Relaxed surfaces of PAgS4Tl2 (C222)

Miller indices refer to the conventional cell with roughly a = 5.6 Å, b = 12.1 Å, c = 5.5 Å. A slab's termination, or an adsorbate's site, needn't be the most stable one. Unless it was free, the lattice is the bulk crystal's, which may come from another functional.

A (100) slab (6 Ag, 6 P, 24 S and 12 Tl atoms), relaxed in r2SCAN+rVV10:
48
Lattice="5.536 0 0 0 12.6758 0 0 0 30.5354" pbc="T T F"
Ag 2.768 0 8.263
Tl 1.335 3.7 8.432
Tl 4.201 8.976 8.432
S 4.603 1.395 8.62
S 0.933 11.281 8.62
S 3.962 5.169 8.851
S 1.574 7.506 8.851
P 0 0 9.837
P 2.768 6.338 10.009
S 1.252 1.206 10.918
S 4.284 11.47 10.918
S 1.628 5.035 11.143
S 3.908 7.64 11.143
Tl 4.197 3.171 11.228
Tl 1.339 9.505 11.228
Ag 2.768 0 12.636
Ag 0 6.338 12.626
Tl 1.438 3.102 13.871
Tl 4.098 9.574 13.871
S 4.381 1.284 14.149
S 1.155 11.392 14.149
S 3.938 5.057 14.164
S 1.598 7.618 14.164
P 0 0 15.271
P 2.768 6.338 15.265
S 1.17 1.281 16.371
S 1.613 5.054 16.386
S 3.923 7.622 16.386
S 4.366 11.395 16.371
Tl 4.206 3.236 16.665
Tl 1.33 9.44 16.665
Ag 2.768 0 17.909
Ag 0 6.338 17.9
Tl 1.429 3.167 19.308
Tl 4.107 9.509 19.308
S 4.396 1.303 19.393
S 1.14 11.373 19.393
S 4.02 5.132 19.617
S 1.516 7.544 19.617
P 0 0 20.527
P 2.768 6.338 20.699
S 1.194 1.168 21.685
S 4.342 11.507 21.685
S 1.835 4.943 21.916
S 3.701 7.733 21.916
Tl 4.103 2.638 22.103
Tl 1.433 10.038 22.103
Ag 0 6.338 22.273

A (010) slab (2 Ag, 2 P, 8 S and 4 Tl atoms), relaxed in r2SCAN+rVV10:
16
Lattice="5.3785 0 0 0 5.536 0 0 0 27.0758" pbc="T T F"
Tl 1.396 1.5 7.729
S 4.222 1.109 9.133
S 1.153 4.406 9.115
Ag 2.703 2.782 10.396
P 5.355 5.488 10.399
S 1.089 1.155 11.65
S 4.28 4.32 11.696
Tl 3.972 1.384 13.516
Tl 1.407 4.152 13.56
S 1.098 1.552 15.38
S 4.29 3.923 15.425
Ag 2.676 0.014 16.68
P 0.023 2.72 16.677
S 1.156 3.877 17.943
S 4.225 1.638 17.961
Tl 3.982 4.268 19.347

A (010) slab (3 Ag, 3 P, 12 S and 6 Tl atoms), relaxed in r2SCAN+rVV10 with the first 10 atoms held:
24
Lattice="5.3785 0 0 0 5.536 0 0 0 33.4137" pbc="T T F"
Tl 3.984 1.384 13.538
Tl 1.394 4.152 13.538
S 1.124 1.595 15.418
S 4.255 3.941 15.418
Ag 2.689 0 16.707
P 0 2.768 16.707
S 4.255 1.595 17.995
S 1.124 3.941 17.995
Tl 1.394 1.384 19.876
Tl 3.984 4.152 19.876
Tl 1.396 1.501 7.729
S 4.222 1.109 9.133
S 1.153 4.406 9.115
Ag 2.703 2.782 10.396
P 5.355 5.488 10.399
S 1.089 1.155 11.65
S 4.28 4.32 11.696
S 1.098 4.32 21.718
S 4.29 1.155 21.763
Ag 2.676 2.782 23.018
P 0.023 5.488 23.015
S 1.156 1.109 24.281
S 4.225 4.406 24.299
Tl 3.982 1.501 25.685
